Relaxed structures: P63/mmc WS2(0001) on R-3 Te4O9(0001)

9 cells of WS2(0001) on 1 of Te4O9(0001), with [2-1-10] along [11-20]; the film is strained by −2.1% and −2.1% in the plane and +1.6% along its normal. The learned potential PET-MAD placed the film on the substrate, for up to three pairs of terminations. DFT then relaxed up to 6 Å on each side of the interface, with the rest of the substrate held and the rest of the film rigid, and the same atoms of each slab alone.

The interface (72 O, 72 S, 32 Te and 36 W atoms), relaxed in r2SCAN+rVV10:
212
Lattice="9.2981 0 0 -4.649 8.0524 0 0 0 56" pbc="T T F"
O 1.53 0.21 6.965
O 8.354 1.224 6.97
O 4.066 6.623 6.968
Te 3.478 0.423 7.243
Te 7.194 2.804 7.246
Te 3.279 4.831 7.243
O -0.548 3.93 7.374
O 1.523 5.611 7.37
O -0.976 6.564 7.373
O 5.541 0.715 7.758
O 2.498 2.897 7.754
O 5.911 4.444 7.758
Te 0.001 0.003 8.089
Te 0.001 5.372 8.58
O 3.242 0.77 9.102
O 7.009 2.426 9.106
O 3.695 4.864 9.103
O 0.484 1.473 9.292
O -3.614 6.903 9.29
O 3.138 7.741 9.296
Te 6.106 0.572 9.575
Te 2.091 2.484 9.573
Te 5.755 5.006 9.576
O 0.901 4.12 9.71
O -1.53 5.22 9.714
O 0.635 6.774 9.714
O 4.01 1.288 11.859
O 6.178 2.829 11.859
O 3.759 3.936 11.859
Te -1.124 3.078 12.025
Te 2.545 5.54 12.025
Te -1.421 7.487 12.025
O 1.516 0.257 12.231
O 8.317 1.185 12.231
O 4.113 6.611 12.231
O 0.93 3.285 12.529
O -2.269 5.605 12.529
O 1.339 7.215 12.529
Te 4.649 2.684 12.976
Te 0 0 13.412
O -1.339 3.522 13.859
O 2.269 5.132 13.859
O -0.93 7.451 13.859
O 5.63 1.499 14.157
O 3.132 2.427 14.157
O 5.185 4.126 14.157
Te 1.421 3.25 14.363
Te -2.545 5.197 14.363
Te 1.124 7.658 14.363
O 0.639 1.396 14.529
O -3.759 6.801 14.529
O 3.12 7.908 14.529
O -0.639 3.972 16.672
O 1.529 5.513 16.672
O -0.89 6.62 16.672
Te 2.545 0.172 16.838
Te 7.877 2.118 16.838
Te 3.525 5.762 16.838
O 4.113 1.242 17.044
O 6.165 2.941 17.044
O 3.668 3.869 17.044
O 7.029 0.236 17.341
O 1.339 1.847 17.341
O 5.579 5.969 17.341
Te 0 5.368 17.788
Te 4.649 2.684 18.225
O -0.93 2.083 18.672
O 3.31 6.206 18.672
O -2.38 7.816 18.672
O 0.981 4.183 18.97
O -1.517 5.111 18.97
O 0.536 6.81 18.97
Te 1.124 2.29 19.175
Te -3.228 5.934 19.175
Te 2.104 7.881 19.175
O 5.539 1.433 19.341
O 3.12 2.539 19.341
O 5.288 4.08 19.341
O 1.53 0.128 21.503
O 8.427 1.262 21.505
O 3.996 6.668 21.504
Te 3.539 0.345 21.587
Te 7.232 2.891 21.589
Te 3.18 4.819 21.586
O -0.484 3.913 21.895
O 1.504 5.677 21.894
O -1.017 6.517 21.895
O 5.601 0.497 22.055
O 2.283 2.956 22.052
O 6.07 4.601 22.055
Te 0.003 0.002 22.636
Te 0.001 5.368 23.098
O 3.394 0.923 23.391
O 6.803 2.477 23.393
O 3.753 4.655 23.39
O 0.596 1.422 23.833
O -3.712 6.83 23.833
O 3.125 7.856 23.834
Te 6.009 0.562 23.907
Te 2.136 2.57 23.904
Te 5.808 4.922 23.906
O 0.938 4.137 24.199
O -1.533 5.172 24.2
O 0.599 6.794 24.201
S -1.517 2.655 27.123
S 4.681 2.655 27.123
S 0.031 5.34 27.133
S 3.13 5.339 27.123
S -4.617 8.023 27.13
S -1.518 8.022 27.123
S 1.567 2.654 27.157
S -3.061 5.351 27.157
S 1.589 8.011 27.155
W 0.022 1.755 28.726
W 3.132 1.757 28.719
W 6.232 1.762 28.718
W -1.512 4.442 28.723
W 4.678 4.444 28.719
W 1.58 4.45 28.723
W -3.067 7.139 28.726
W 0.027 7.125 28.722
W 3.14 7.122 28.725
S -1.523 2.654 30.311
S 1.58 2.654 30.307
S 4.681 2.655 30.304
S -3.067 5.34 30.307
S 0.032 5.339 30.314
S 3.134 5.335 30.311
S -4.617 8.023 30.317
S -1.516 8.027 30.311
S 1.583 8.022 30.307
S 0.034 1.76 33.441
S 3.133 1.76 33.441
S 6.232 1.76 33.441
S -1.516 4.444 33.441
S 1.583 4.444 33.441
S 4.683 4.444 33.441
S -3.066 7.128 33.441
S 0.034 7.128 33.441
S 3.133 7.128 33.441
W -1.516 2.655 35.026
W 1.583 2.655 35.026
W 4.683 2.655 35.026
W -3.066 5.339 35.026
W 0.034 5.339 35.026
W 3.133 5.339 35.026
W -4.615 8.023 35.026
W -1.516 8.023 35.026
W 1.583 8.023 35.026
S 0.034 1.76 36.61
S 3.133 1.76 36.61
S 6.233 1.76 36.61
S -1.516 4.444 36.61
S 1.584 4.444 36.61
S 4.683 4.444 36.61
S -3.065 7.129 36.61
S 0.034 7.129 36.61
S 3.133 7.129 36.61
S -1.524 2.656 39.758
S 1.576 2.656 39.758
S 4.675 2.656 39.758
S -3.073 5.34 39.758
S 0.026 5.34 39.758
S 3.125 5.34 39.758
S -4.623 8.024 39.758
S -1.524 8.024 39.758
S 1.576 8.024 39.758
W 0.026 1.761 41.342
W 3.125 1.761 41.342
W 6.225 1.761 41.342
W -1.524 4.445 41.342
W 1.576 4.445 41.342
W 4.675 4.445 41.342
W -3.073 7.129 41.342
W 0.026 7.129 41.342
W 3.125 7.129 41.342
S -1.523 2.656 42.927
S 1.576 2.656 42.927
S 4.676 2.656 42.927
S -3.073 5.34 42.927
S 0.026 5.34 42.927
S 3.126 5.34 42.927
S -4.623 8.024 42.927
S -1.523 8.024 42.927
S 1.576 8.024 42.927
S 0.021 1.757 45.985
S 3.12 1.757 45.985
S 6.219 1.757 45.985
S -1.529 4.441 45.985
S 1.57 4.441 45.985
S 4.67 4.441 45.985
S -3.079 7.125 45.985
S 0.021 7.125 45.985
S 3.12 7.125 45.985
W -1.53 2.651 47.57
W 1.57 2.651 47.57
W 4.669 2.651 47.57
W -3.079 5.335 47.57
W 0.02 5.335 47.57
W 3.119 5.335 47.57
W -4.629 8.019 47.57
W -1.53 8.019 47.57
W 1.57 8.019 47.57
S 0.022 1.757 49.153
S 3.122 1.757 49.153
S 6.221 1.757 49.153
S -1.528 4.441 49.153
S 1.572 4.441 49.153
S 4.671 4.441 49.153
S -3.077 7.125 49.153
S 0.022 7.125 49.153
S 3.121 7.125 49.153

The strained slab of P63/mmc WS2(0001) alone (72 S and 36 W atoms), relaxed in r2SCAN+rVV10:
108
Lattice="9.2981 0 0 -4.649 8.0524 0 0 0 35.84" pbc="T T F"
S -1.516 2.658 6.95
S 4.682 2.658 6.95
S 3.133 5.342 6.95
S -4.616 8.027 6.95
S -1.516 8.027 6.95
S 1.583 2.659 6.95
S -3.066 5.342 6.95
S 0.033 5.343 6.95
S 1.583 8.026 6.95
W 0.032 1.763 8.534
W 3.131 1.763 8.534
W 6.231 1.763 8.534
W -1.518 4.447 8.534
W 1.582 4.447 8.534
W 4.681 4.447 8.534
W -3.067 7.131 8.534
W 0.032 7.131 8.534
W 3.132 7.131 8.534
S -1.517 2.658 10.119
S 1.582 2.659 10.119
S 4.681 2.658 10.119
S -3.067 5.343 10.119
S 0.032 5.342 10.119
S 3.132 5.342 10.119
S -4.616 8.026 10.119
S -1.517 8.027 10.119
S 1.582 8.027 10.119
S 0.027 1.757 13.178
S 3.126 1.757 13.178
S 6.226 1.757 13.178
S -1.523 4.441 13.178
S 1.577 4.441 13.178
S 4.676 4.441 13.178
S -3.072 7.125 13.178
S 0.027 7.125 13.178
S 3.126 7.125 13.178
W -1.523 2.652 14.762
W 1.576 2.652 14.762
W 4.676 2.652 14.762
W -3.073 5.336 14.762
W 0.027 5.336 14.762
W 3.126 5.336 14.762
W -4.622 8.02 14.762
W -1.523 8.02 14.762
W 1.576 8.02 14.762
S 0.027 1.757 16.347
S 3.126 1.757 16.347
S 6.226 1.757 16.347
S -1.523 4.441 16.347
S 1.577 4.441 16.347
S 4.676 4.441 16.347
S -3.072 7.126 16.347
S 0.027 7.126 16.347
S 3.126 7.126 16.347
S -1.53 2.653 19.495
S 1.569 2.653 19.495
S 4.668 2.653 19.495
S -3.08 5.337 19.495
S 0.019 5.337 19.495
S 3.119 5.337 19.495
S -4.63 8.021 19.495
S -1.53 8.021 19.495
S 1.569 8.021 19.495
W 0.019 1.758 21.079
W 3.118 1.758 21.079
W 6.218 1.758 21.079
W -1.531 4.442 21.079
W 1.569 4.442 21.079
W 4.668 4.442 21.079
W -3.08 7.126 21.079
W 0.019 7.126 21.079
W 3.118 7.126 21.079
S -1.53 2.653 22.663
S 1.569 2.653 22.663
S 4.669 2.653 22.663
S -3.08 5.337 22.663
S 0.019 5.337 22.663
S 3.119 5.337 22.663
S -4.63 8.021 22.663
S -1.53 8.021 22.663
S 1.569 8.021 22.663
S 0.014 1.754 25.722
S 3.113 1.754 25.722
S 6.212 1.754 25.722
S -1.536 4.438 25.722
S 1.563 4.438 25.722
S 4.663 4.438 25.722
S -3.086 7.122 25.722
S 0.014 7.122 25.722
S 3.113 7.122 25.722
W 1.563 2.648 27.306
W 4.662 2.648 27.306
W 7.761 2.648 27.306
W 0.013 5.332 27.306
W 3.112 5.332 27.306
W 6.212 5.332 27.306
W -1.537 8.016 27.306
W 1.563 8.016 27.306
W 4.662 8.016 27.306
S 0.015 1.754 28.89
S 3.115 1.754 28.89
S 6.214 1.754 28.89
S -1.534 4.438 28.89
S 1.565 4.438 28.89
S 4.664 4.438 28.89
S -3.084 7.122 28.89
S 0.015 7.122 28.89
S 3.115 7.122 28.89
